Relaxed point defects in Y2O3 (P-3m1)

Each is one defect in a periodic cell, named by the atoms that it adds and removes. Nearby atoms may have rearranged, and its site needn't be the most stable one. Unless it was free, the lattice is the bulk crystal's, which may come from another functional.

O in place of one Y atom (O43Y27, charge -4, atomic moments summing to 0.9 μB), loosely relaxed in r2SCAN:
70
Lattice="1.8278 -9.4975 0 -7.3112 -6.3317 -5.8466 9.139 -3.1658 -5.8466" pbc="T T T"
Y 1.881 -13.884 -10.242
Y 3.562 -10.484 -10.194
Y 0.195 -10.442 -10.182
O 1.88 -11.804 -9.674
O -0.293 -8.434 -9.693
O -0.054 -14.664 -9.596
O 3.676 -8.41 -9.642
O 3.646 -14.815 -9.49
O 1.826 -9.395 -8.706
O -1.929 -13.674 -7.952
O 7.351 -10.546 -8.035
O 5.509 -13.71 -7.948
O 3.833 -10.656 -7.903
O 0.029 -10.593 -7.854
O -1.878 -7.276 -7.915
O 5.372 -7.312 -7.923
O 1.795 -13.71 -7.84
Y 0.009 -8.422 -7.532
Y 1.91 -11.553 -7.371
Y 5.608 -11.643 -7.366
Y 3.58 -8.515 -7.432
Y -0.067 -14.683 -7.281
Y 3.666 -14.655 -7.296
Y -1.855 -11.559 -7.311
Y -3.631 -8.417 -7.337
Y 7.241 -8.402 -7.339
Y 5.531 -5.225 -7.293
O 1.803 -7.29 -6.895
O 7.293 -12.612 -5.996
O -1.786 -9.427 -6.005
O 7.279 -6.324 -5.993
O 3.705 -12.69 -5.865
O -3.455 -12.432 -5.926
O -5.505 -9.691 -5.917
O 5.495 -9.447 -5.902
O 8.819 -9.355 -5.946
O -3.739 -6.275 -5.909
O -0.092 -12.644 -5.826
O 1.942 -9.782 -5.793
O -0.327 -6.117 -5.752
O 3.922 -6.082 -5.736
Y 1.839 -7.375 -4.589
Y -1.84 -7.337 -4.469
Y -1.922 -13.61 -4.395
Y -3.745 -10.639 -4.402
Y 3.632 -10.559 -4.422
Y 0.043 -10.534 -4.449
Y 7.254 -10.41 -4.439
Y 5.457 -7.265 -4.414
Y -0.069 -4.261 -4.404
Y 3.712 -4.201 -4.417
O -3.667 -8.467 -3.931
O 0.044 -8.392 -3.904
O 1.832 -5.317 -3.864
O 1.821 -11.648 -3.774
O 5.492 -11.568 -3.822
O -1.801 -11.512 -3.782
O 3.618 -8.41 -3.844
O -1.96 -5.22 -3.764
O 5.601 -5.169 -3.77
O 3.622 -4.182 -2.153
O 3.664 -10.552 -2.111
O 0.041 -10.468 -2.129
O -0.002 -4.274 -2.143
O 1.817 -7.393 -1.968
Y 1.833 -5.274 -1.467
Y -0.018 -2.14 -1.475
Y 3.621 -8.459 -1.414
Y -0.007 -8.395 -1.406
O 0.042 -0.319 -0.078

Y in place of one O atom (O41Y29, charge +1), loosely relaxed in r2SCAN:
70
Lattice="1.8278 -9.4975 0 -7.3112 -6.3317 -5.8466 9.139 -3.1658 -5.8466" pbc="T T T"
Y 3.623 -16.904 -10.442
Y 3.557 -10.763 -10.405
Y 1.732 -13.808 -10.206
Y -0.026 -10.579 -10.224
O 1.737 -11.721 -9.675
O 3.587 -14.88 -9.643
O -0.15 -14.767 -9.584
O 0.061 -8.42 -9.625
Y 4.254 -8.782 -8.171
O 5.787 -7.355 -8.219
O 3.573 -10.767 -8.088
O 5.497 -13.772 -7.976
O -0.017 -10.583 -7.963
O -1.714 -7.366 -7.95
O 1.811 -13.814 -7.883
O -1.89 -13.686 -7.78
O 7.077 -10.496 -7.787
Y 3.672 -14.792 -7.371
Y 5.463 -5.385 -7.37
Y -0.061 -14.774 -7.341
Y 1.758 -11.652 -7.319
Y 5.362 -11.748 -7.311
Y -1.876 -11.516 -7.284
Y 0.011 -8.514 -7.328
Y 7.448 -8.39 -7.296
Y -3.58 -8.312 -7.311
Y -3.714 -14.683 -7.13
O -3.67 -12.381 -5.96
Y 2.824 -7.947 -6.02
O 0.687 -6.716 -5.961
O -1.74 -9.422 -5.87
O 4.927 -9.166 -5.887
O -3.364 -6.418 -5.931
O 0.1 -12.669 -5.842
O 3.668 -12.677 -5.847
O 7.251 -12.592 -5.773
O 1.628 -9.777 -5.839
O -5.524 -9.518 -5.836
O 7.188 -6.421 -5.845
O 3.844 -6.024 -5.822
O 8.901 -3.342 -5.84
O 8.889 -9.425 -5.741
Y -1.548 -13.727 -4.615
O -5.424 -5.286 -4.561
Y -3.678 -10.66 -4.399
Y -0.038 -10.502 -4.37
Y 3.695 -4.127 -4.384
Y 0.122 -4.019 -4.37
Y 7.368 -10.546 -4.346
Y 3.626 -10.42 -4.274
Y -2.006 -7.461 -4.332
Y 5.412 -7.308 -4.331
O -1.489 -5.379 -3.987
O -1.82 -11.648 -3.912
O 5.453 -11.445 -3.798
O -3.74 -8.572 -3.827
Y 1.426 -7.153 -3.811
O 1.833 -11.492 -3.681
O 3.388 -8.248 -3.68
O 5.447 -5.248 -3.704
O -0.207 -8.462 -3.561
O 1.876 -5.103 -3.634
O 3.702 -4.043 -2.08
O -0.103 -10.573 -2.042
O 0.021 -4.128 -2.044
O 3.651 -10.446 -1.919
O 1.662 -7.313 -1.571
Y 1.911 -5.051 -1.355
Y -0.075 -2.031 -1.425
Y -0.223 -8.521 -1.305

Y in place of one O atom (O41Y29, charge +3, atomic moments summing to 2 μB), relaxed in r2SCAN:
70
Lattice="1.8278 -9.4975 0 -7.3112 -6.3317 -5.8466 9.139 -3.1658 -5.8466" pbc="T T T"
O 1.792 -11.545 -10.554
O 1.984 -18.088 -10.395
Y 3.647 -16.608 -10.354
Y 1.686 -13.785 -10.287
Y 3.918 -10.795 -10.317
O 3.638 -14.615 -9.668
O -0.088 -14.861 -9.578
O 0.118 -10.581 -8.163
O 3.539 -10.616 -8.128
O -1.627 -7.567 -8.084
O 1.818 -7.46 -8.149
O 5.28 -7.464 -8.116
O 1.819 -13.639 -7.996
O 5.437 -13.787 -7.868
O 7.106 -10.463 -7.914
O -1.57 -13.616 -7.838
Y 0.119 -14.926 -7.356
Y 3.626 -14.851 -7.382
Y 5.374 -11.657 -7.297
Y -1.737 -11.511 -7.318
Y 0.087 -8.541 -7.289
Y 3.594 -8.516 -7.307
Y -3.61 -8.396 -7.27
Y 7.182 -8.402 -7.335
Y -3.33 -14.572 -7.176
Y 1.804 -11.645 -7.172
Y 5.405 -5.364 -7.245
O 9.221 -13.618 -7.111
O 3.508 -6.556 -5.96
O -5.191 -9.65 -5.93
O 6.987 -6.607 -5.887
O -3.253 -6.445 -5.946
O 0.119 -6.438 -5.925
O 3.545 -12.563 -5.768
O 6.912 -12.559 -5.766
O -3.318 -12.396 -5.818
O -1.531 -9.519 -5.84
O 1.833 -9.499 -5.833
O 5.194 -9.481 -5.839
O 8.839 -9.341 -5.778
O 0.147 -12.437 -5.734
O -5.559 -5.395 -4.628
Y -1.744 -13.635 -4.453
Y 1.858 -7.354 -4.5
Y 7.012 -4.422 -4.522
Y -3.523 -10.601 -4.365
Y 7.271 -10.602 -4.432
Y 0.066 -10.485 -4.355
Y 3.576 -10.455 -4.354
Y 5.413 -7.484 -4.377
Y -1.721 -7.351 -4.389
Y 0.039 -4.162 -4.321
Y 3.551 -4.079 -4.343
O 5.249 -5.377 -3.862
O -3.454 -8.541 -3.781
O -1.781 -5.217 -3.836
O 1.851 -5.356 -3.701
O 1.838 -11.561 -3.554
O -1.63 -11.544 -3.582
O 5.307 -11.443 -3.62
O 0.117 -8.377 -3.558
O 3.558 -8.395 -3.534
O 3.759 -4.141 -2.116
O 0.025 -4.403 -2.041
Y -0.27 -8.203 -1.355
Y 1.981 -5.219 -1.413
Y 0.024 -2.417 -1.35
O 1.683 -0.914 -1.406
O 1.873 -7.453 -1.161
Y 1.841 -9.508 -0.034

Y in place of one O atom (O41Y29, charge +5), loosely relaxed in r2SCAN:
70
Lattice="1.8278 -9.4975 0 -7.3112 -6.3317 -5.8466 9.139 -3.1658 -5.8466" pbc="T T T"
O 1.788 -11.422 -10.626
O 2.038 -18.098 -10.546
Y 3.643 -16.538 -10.334
Y 1.696 -13.749 -10.286
Y 3.973 -10.808 -10.347
O -0.069 -14.854 -9.608
O 3.647 -14.587 -9.65
O 0.105 -10.554 -8.196
O 3.538 -10.616 -8.156
O 1.802 -7.455 -8.168
O -1.613 -7.575 -8.103
O 5.259 -7.47 -8.13
O 1.824 -13.618 -8.013
O 5.448 -13.783 -7.868
O -1.542 -13.608 -7.85
O 7.077 -10.462 -7.897
Y 0.15 -14.926 -7.38
Y 3.626 -14.837 -7.371
Y 5.34 -11.666 -7.301
Y -1.727 -11.494 -7.327
Y 0.088 -8.538 -7.262
Y 3.574 -8.519 -7.313
Y -3.58 -8.412 -7.271
Y 7.147 -8.398 -7.344
Y -3.24 -14.57 -7.151
Y 1.789 -11.631 -7.193
Y 5.375 -5.389 -7.248
O 9.29 -13.582 -7.04
O 3.516 -6.575 -5.96
O -3.264 -6.419 -5.968
O -5.262 -9.689 -5.924
O 7.006 -6.577 -5.887
O 0.119 -6.426 -5.914
O 3.546 -12.567 -5.779
O -3.341 -12.424 -5.817
O -1.538 -9.514 -5.846
O 1.832 -9.499 -5.835
O 5.199 -9.482 -5.841
O 8.917 -9.321 -5.77
O 6.932 -12.58 -5.745
O 0.141 -12.418 -5.726
O -5.638 -5.43 -4.714
Y 1.875 -7.369 -4.478
Y 6.929 -4.427 -4.539
Y -1.713 -13.604 -4.45
Y -3.498 -10.602 -4.355
Y 7.25 -10.589 -4.426
Y 3.578 -10.464 -4.401
Y 5.4 -7.499 -4.368
Y -1.692 -7.337 -4.395
Y 0.089 -10.481 -4.349
Y 0.041 -4.176 -4.328
Y 3.523 -4.078 -4.319
O -3.434 -8.537 -3.804
O 5.222 -5.384 -3.845
O -1.792 -5.217 -3.83
O 1.847 -5.376 -3.684
O -1.611 -11.532 -3.57
O 5.294 -11.431 -3.599
O 1.861 -11.564 -3.526
O 0.112 -8.375 -3.538
O 3.571 -8.437 -3.495
O 3.739 -4.147 -2.088
O 0.013 -4.438 -2.05
Y 1.978 -5.26 -1.413
Y 0.024 -2.496 -1.362
Y -0.335 -8.181 -1.344
O 1.642 -0.919 -1.211
O 1.876 -7.569 -1.112
Y 1.832 -9.504 -0.057

Y in place of one O atom (O41Y29, charge -1), loosely relaxed in r2SCAN:
70
Lattice="1.8278 -9.4975 0 -7.3112 -6.3317 -5.8466 9.139 -3.1658 -5.8466" pbc="T T T"
Y 3.611 -16.981 -10.21
Y 1.841 -13.801 -10.207
Y 0.086 -10.552 -10.216
Y 3.592 -10.502 -10.214
O 3.677 -14.866 -9.659
O 0.013 -14.798 -9.564
O 1.844 -11.686 -9.56
O -0.058 -8.455 -9.526
O 3.681 -8.4 -9.545
O 5.455 -13.721 -7.979
O -1.616 -13.554 -7.96
O 7.058 -10.489 -8.008
O 1.897 -13.759 -7.899
O 3.592 -10.511 -7.853
O -1.86 -7.39 -7.869
O 5.47 -7.322 -7.901
O 0.071 -10.527 -7.847
O 1.808 -7.431 -7.817
Y 0.073 -14.774 -7.268
Y 3.695 -14.819 -7.296
Y 1.832 -11.658 -7.259
Y 5.36 -11.642 -7.315
Y -1.787 -11.495 -7.306
Y -3.676 -8.452 -7.312
Y 7.232 -8.451 -7.279
Y 3.674 -8.409 -7.255
Y 5.464 -5.224 -7.317
Y -3.313 -14.576 -7.222
Y -0.036 -8.433 -7.25
O 3.672 -12.69 -5.873
O -3.445 -12.557 -5.921
O 7.098 -12.534 -5.933
O -5.51 -9.75 -5.924
O -1.86 -9.491 -5.891
O 7.35 -6.509 -5.854
O 3.684 -6.293 -5.889
O -3.523 -6.178 -5.88
O 0.104 -12.64 -5.805
O 8.901 -9.515 -5.829
O 5.458 -9.427 -5.814
O -0.03 -6.314 -5.843
O 1.844 -9.498 -5.68
Y -1.805 -13.673 -4.353
Y -3.663 -10.58 -4.441
Y -1.894 -7.358 -4.429
Y 1.825 -7.417 -4.367
Y 5.545 -7.355 -4.406
Y 0.005 -4.263 -4.399
Y 3.658 -4.193 -4.428
Y 0.052 -10.559 -4.348
Y 3.646 -10.506 -4.346
Y 7.276 -10.547 -4.344
O -3.739 -8.457 -3.903
O 5.515 -5.206 -3.875
O -1.809 -11.565 -3.778
O 5.447 -11.594 -3.76
O -0.076 -8.406 -3.787
O -1.847 -5.252 -3.787
O 1.873 -5.299 -3.829
O 1.867 -11.674 -3.718
O 3.725 -8.376 -3.741
O -0.009 -10.566 -2.075
O 3.681 -10.54 -2.056
O 1.823 -7.404 -2.105
O 0.017 -4.474 -2.118
O 3.676 -4.209 -2.128
Y 1.913 -5.341 -1.495
Y -0.35 -8.267 -1.392
Y 0.016 -2.502 -1.36
Y 1.828 -9.502 -1.335

Y in place of one O atom (O41Y29, charge -3, atomic moments summing to 1.9 μB), loosely relaxed in r2SCAN:
70
Lattice="1.8278 -9.4975 0 -7.3112 -6.3317 -5.8466 9.139 -3.1658 -5.8466" pbc="T T T"
O 1.594 -18.077 -10.348
Y 1.963 -13.774 -10.203
Y 0.2 -10.772 -10.215
Y 3.743 -10.424 -10.168
Y 3.526 -16.995 -9.903
O 2.066 -11.674 -9.657
O 3.75 -14.841 -9.628
O 0.021 -14.551 -9.648
O 3.696 -8.314 -9.537
Y -0.822 -8.922 -8.085
O 5.471 -13.716 -8
O 0.016 -11.001 -7.967
O -1.826 -13.736 -7.89
O 1.913 -13.575 -7.932
O 7.494 -10.602 -7.934
O 3.885 -10.508 -7.927
O 5.572 -7.318 -7.873
O -2.25 -7.189 -7.94
Y 0.118 -14.679 -7.353
Y 5.63 -11.643 -7.376
Y 3.651 -14.67 -7.312
Y -1.916 -11.688 -7.258
Y 1.987 -11.451 -7.34
Y -3.787 -8.55 -7.262
Y 3.777 -8.424 -7.267
Y 7.363 -8.448 -7.307
Y 5.498 -5.193 -7.3
Y -3.586 -14.81 -7.154
Y 9.126 -11.616 -6.822
Y 0.825 -7.919 -6.567
O 7.067 -12.776 -6.025
O -2.033 -9.649 -5.963
O -3.505 -12.638 -5.854
O -5.424 -9.638 -5.874
O 7.376 -6.189 -5.864
O 3.661 -12.656 -5.801
O 2.197 -9.677 -5.797
O 5.626 -9.426 -5.822
O 9.046 -9.308 -5.845
O -7.167 -6.487 -5.787
O -0.203 -5.96 -5.817
O -0.019 -12.679 -5.7
O -3.757 -6.244 -5.713
O 3.899 -6.232 -5.737
Y 0.027 -10.541 -4.459
Y -1.78 -7.315 -4.471
Y -1.786 -13.66 -4.35
Y -3.614 -10.577 -4.423
Y 7.192 -10.299 -4.37
Y 5.488 -7.28 -4.366
Y -0.026 -4.188 -4.393
Y 3.674 -4.218 -4.443
Y 3.669 -10.592 -4.349
O 0.121 -8.367 -4.261
Y 2.035 -7.347 -4.087
O 5.503 -11.64 -3.805
O -3.556 -8.434 -3.846
O 5.496 -5.2 -3.757
O 1.806 -11.568 -3.73
O -1.76 -11.545 -3.747
O 3.779 -8.48 -3.668
O -1.834 -5.287 -3.699
O 1.806 -5.273 -3.735
O 0.023 -10.363 -2.068
O 3.586 -4.283 -2.121
O 0.01 -4.174 -2.061
O 3.634 -10.573 -2.031
O 1.795 -7.454 -1.87
Y 1.786 -5.274 -1.377
Y -0.046 -2.059 -1.449

Y in place of one O atom (O41Y29, charge +2, atomic moments summing to 1 μB), loosely relaxed in r2SCAN:
70
Lattice="1.8278 -9.4975 0 -7.3112 -6.3317 -5.8466 9.139 -3.1658 -5.8466" pbc="T T T"
Y 3.673 -16.917 -10.443
Y 3.499 -10.805 -10.426
Y 1.744 -13.836 -10.202
Y -0.035 -10.574 -10.229
O 1.704 -11.747 -9.674
O 3.606 -14.9 -9.628
O -0.152 -14.774 -9.598
O 0.103 -8.415 -9.623
O 5.748 -7.373 -8.248
O 3.566 -10.768 -8.116
Y 4.199 -8.776 -8.145
O 5.501 -13.748 -7.986
O -0.02 -10.581 -7.966
O 1.819 -13.825 -7.871
O -1.694 -7.364 -7.947
O -1.899 -13.68 -7.805
O 7.07 -10.481 -7.808
Y -0.07 -14.767 -7.356
Y 3.686 -14.781 -7.361
Y 5.465 -5.383 -7.38
Y 1.752 -11.66 -7.321
Y 5.366 -11.733 -7.309
Y -1.876 -11.513 -7.294
Y 0.023 -8.519 -7.331
Y 7.432 -8.382 -7.298
Y -3.564 -8.304 -7.317
Y -3.701 -14.705 -7.151
Y 2.817 -7.944 -5.977
O -3.363 -6.393 -5.953
O -3.657 -12.43 -5.921
O -1.731 -9.404 -5.867
O 4.884 -9.153 -5.898
O 0.726 -6.739 -5.95
O 7.153 -6.424 -5.866
O 0.091 -12.653 -5.85
O 3.67 -12.658 -5.838
O 7.258 -12.578 -5.768
O 1.636 -9.775 -5.844
O -5.554 -9.553 -5.808
O 8.899 -9.43 -5.75
O 3.839 -6.023 -5.836
O 8.945 -3.344 -5.83
Y -1.56 -13.672 -4.642
O -5.359 -5.355 -4.463
Y -3.679 -10.632 -4.398
Y -0.031 -10.489 -4.37
Y -1.974 -7.465 -4.375
Y 3.687 -4.118 -4.377
Y 0.105 -4.029 -4.371
Y 7.396 -10.553 -4.339
Y 3.63 -10.449 -4.275
Y 5.425 -7.296 -4.338
O -1.543 -5.367 -3.991
O -1.819 -11.621 -3.911
O 5.471 -11.442 -3.794
O -3.744 -8.506 -3.848
Y 1.441 -7.15 -3.77
O 1.825 -11.501 -3.686
O 3.38 -8.255 -3.676
O 5.438 -5.236 -3.708
O -0.196 -8.448 -3.554
O 1.868 -5.101 -3.627
O 3.691 -4.046 -2.054
O -0.101 -10.562 -2.035
O 0.015 -4.14 -2.05
O 3.655 -10.465 -1.927
O 1.668 -7.317 -1.575
Y -0.083 -2.04 -1.439
Y -0.232 -8.51 -1.298
Y 1.903 -5.056 -1.337

Y in place of one O atom (O41Y29, charge +4, atomic moments summing to 1 μB), loosely relaxed in r2SCAN:
70
Lattice="1.8278 -9.4975 0 -7.3112 -6.3317 -5.8466 9.139 -3.1658 -5.8466" pbc="T T T"
O 1.781 -11.486 -10.604
O 2.027 -18.103 -10.498
Y 3.654 -16.576 -10.35
Y 1.702 -13.763 -10.282
Y 3.921 -10.786 -10.318
O 3.653 -14.608 -9.654
O -0.074 -14.859 -9.594
O 0.109 -10.566 -8.195
O 1.81 -7.46 -8.161
O 3.541 -10.612 -8.133
O -1.617 -7.58 -8.101
O 5.277 -7.463 -8.114
O 1.83 -13.63 -8
O 5.442 -13.781 -7.866
O 7.101 -10.469 -7.901
O -1.551 -13.611 -7.849
Y 0.146 -14.932 -7.377
Y 3.63 -14.848 -7.376
Y 5.359 -11.661 -7.305
Y -1.733 -11.496 -7.329
Y 0.089 -8.543 -7.272
Y 3.586 -8.513 -7.312
Y -3.6 -8.407 -7.264
Y 7.166 -8.407 -7.334
Y 5.388 -5.375 -7.256
Y 1.793 -11.636 -7.193
Y -3.257 -14.561 -7.14
O 9.235 -13.615 -7.062
O 3.509 -6.577 -5.956
O -3.253 -6.418 -5.98
O -5.239 -9.689 -5.935
O -1.539 -9.517 -5.851
O 6.984 -6.592 -5.872
O 0.119 -6.439 -5.925
O 3.546 -12.555 -5.77
O -3.317 -12.41 -5.832
O 1.833 -9.499 -5.837
O 5.202 -9.48 -5.838
O 8.888 -9.319 -5.765
O 6.919 -12.58 -5.732
O 0.149 -12.417 -5.734
O -5.574 -5.395 -4.674
Y 6.94 -4.437 -4.555
Y 1.871 -7.364 -4.483
Y -1.724 -13.619 -4.442
Y -3.513 -10.595 -4.367
Y 7.266 -10.594 -4.434
Y 0.077 -10.488 -4.356
Y 3.577 -10.458 -4.395
Y 5.405 -7.498 -4.366
Y -1.707 -7.343 -4.391
Y 0.035 -4.163 -4.324
Y 3.526 -4.071 -4.323
O -3.454 -8.533 -3.802
O 5.227 -5.383 -3.849
O -1.786 -5.22 -3.835
O 1.84 -5.364 -3.699
O -1.626 -11.538 -3.586
O 5.295 -11.425 -3.6
O 0.114 -8.381 -3.56
O 1.853 -11.556 -3.536
O 3.565 -8.425 -3.499
O 3.742 -4.142 -2.102
O 0.007 -4.412 -2.048
Y -0.277 -8.209 -1.368
Y 1.968 -5.243 -1.419
Y 0.015 -2.45 -1.349
O 1.648 -0.909 -1.254
O 1.882 -7.51 -1.12
Y 1.836 -9.504 -0.039

Y in place of one O atom (O41Y29, charge -2, atomic moments summing to 0.8 μB), loosely relaxed in r2SCAN:
70
Lattice="1.8278 -9.4975 0 -7.3112 -6.3317 -5.8466 9.139 -3.1658 -5.8466" pbc="T T T"
Y 3.584 -16.988 -10.203
Y 1.837 -13.779 -10.211
Y 0.12 -10.565 -10.229
Y 3.579 -10.473 -10.218
O 3.669 -14.871 -9.656
O 0.031 -14.812 -9.55
O 1.869 -11.685 -9.497
O -0.07 -8.461 -9.501
O 3.668 -8.376 -9.527
O 5.454 -13.728 -7.992
O -1.61 -13.542 -7.966
O 7.038 -10.474 -8.023
O 1.895 -13.767 -7.876
O -1.871 -7.396 -7.853
O 5.467 -7.316 -7.9
O 0.086 -10.527 -7.831
O 3.596 -10.497 -7.835
O 1.797 -7.432 -7.797
Y 0.065 -14.778 -7.267
Y 3.7 -14.819 -7.297
Y 5.359 -11.648 -7.333
Y -1.779 -11.487 -7.319
Y -3.696 -8.457 -7.307
Y 7.23 -8.447 -7.28
Y 5.478 -5.214 -7.311
Y -3.31 -14.576 -7.229
Y 1.841 -11.664 -7.241
Y -0.049 -8.439 -7.238
Y 3.68 -8.398 -7.249
O 3.687 -12.691 -5.888
O -3.416 -12.531 -5.935
O 7.07 -12.519 -5.936
O -5.491 -9.789 -5.941
O -1.869 -9.499 -5.891
O 3.691 -6.29 -5.9
O -3.532 -6.175 -5.87
O 0.091 -12.643 -5.795
O 8.872 -9.515 -5.826
O 5.464 -9.418 -5.805
O 7.359 -6.53 -5.834
O -0.045 -6.32 -5.833
O 1.846 -9.497 -5.667
Y -1.808 -13.666 -4.353
Y -3.665 -10.583 -4.448
Y -1.909 -7.361 -4.434
Y 1.819 -7.419 -4.381
Y 5.567 -7.354 -4.405
Y 0.003 -4.282 -4.412
Y 3.669 -4.182 -4.446
Y 0.06 -10.565 -4.332
Y 3.645 -10.491 -4.339
Y 7.274 -10.55 -4.341
O -3.76 -8.462 -3.926
O 1.885 -5.295 -3.863
O 5.523 -5.198 -3.899
O -1.808 -11.558 -3.771
O 5.435 -11.585 -3.755
O -0.086 -8.411 -3.79
O -1.855 -5.257 -3.8
O 1.881 -11.691 -3.731
O 3.732 -8.368 -3.747
O 1.823 -7.391 -2.156
O 3.685 -4.209 -2.153
O 0.029 -4.513 -2.146
O 0.034 -10.576 -2.048
O 3.64 -10.55 -2.03
Y 1.932 -5.354 -1.508
Y -0.368 -8.263 -1.399
Y 0.036 -2.539 -1.395
Y 1.818 -9.453 -1.284

Y in place of one O atom (O41Y29, charge -4, atomic moments summing to 2.5 μB), loosely relaxed in r2SCAN:
70
Lattice="1.8278 -9.4975 0 -7.3112 -6.3317 -5.8466 9.139 -3.1658 -5.8466" pbc="T T T"
O 1.962 -9.643 -11.616
O 1.576 -18.081 -10.324
Y 1.968 -13.784 -10.226
Y 0.237 -10.767 -10.213
Y 3.748 -10.404 -10.183
Y 3.517 -17 -9.893
O 0.015 -14.553 -9.668
O 2.091 -11.685 -9.666
O 3.749 -14.849 -9.619
O 3.698 -8.299 -9.538
Y -0.811 -8.958 -8.054
O 5.466 -13.711 -8.004
O 0.007 -11.037 -7.955
O 3.889 -10.501 -7.952
O -1.753 -13.779 -7.853
O 1.921 -13.576 -7.945
O 7.489 -10.602 -7.936
O 5.577 -7.314 -7.867
O -2.222 -7.21 -7.948
Y 0.15 -14.702 -7.363
Y 5.622 -11.637 -7.37
Y 1.993 -11.449 -7.353
Y 3.652 -14.665 -7.306
Y -1.982 -11.71 -7.313
Y 3.785 -8.429 -7.26
Y 7.365 -8.446 -7.286
Y 5.488 -5.19 -7.292
Y -3.61 -14.749 -7.208
Y -3.798 -8.49 -7.228
Y 9.103 -11.622 -6.808
Y 0.845 -7.921 -6.533
O 7.045 -12.768 -6.029
O -2.01 -9.683 -5.953
O -3.535 -12.632 -5.867
O -5.41 -9.654 -5.861
O 5.636 -9.457 -5.856
O 7.394 -6.18 -5.865
O 3.655 -12.638 -5.823
O 2.213 -9.703 -5.821
O 9.045 -9.323 -5.836
O -0.199 -5.957 -5.814
O -0.021 -12.69 -5.678
O -3.753 -6.245 -5.713
O 3.884 -6.241 -5.734
Y 0.005 -10.532 -4.481
Y -1.781 -13.662 -4.364
Y -3.623 -10.575 -4.43
Y 3.653 -10.632 -4.357
Y 7.175 -10.303 -4.372
Y -1.748 -7.32 -4.445
Y -0.06 -4.177 -4.388
Y 3.668 -4.234 -4.409
O 0.154 -8.361 -4.257
Y 5.449 -7.247 -4.303
Y 2.13 -7.294 -4.073
O -3.545 -8.432 -3.859
O 5.497 -11.629 -3.809
O 1.752 -5.215 -3.759
O 5.547 -5.13 -3.787
O -1.771 -11.55 -3.742
O 1.779 -11.565 -3.722
O 3.809 -8.572 -3.698
O -1.843 -5.292 -3.684
O 0.002 -10.37 -2.059
O 3.588 -4.169 -2.115
O 3.613 -10.567 -2.012
O 0.01 -4.176 -2.044
O 1.707 -7.5 -1.877
Y -0.059 -2.061 -1.452
Y 1.839 -5.299 -1.429
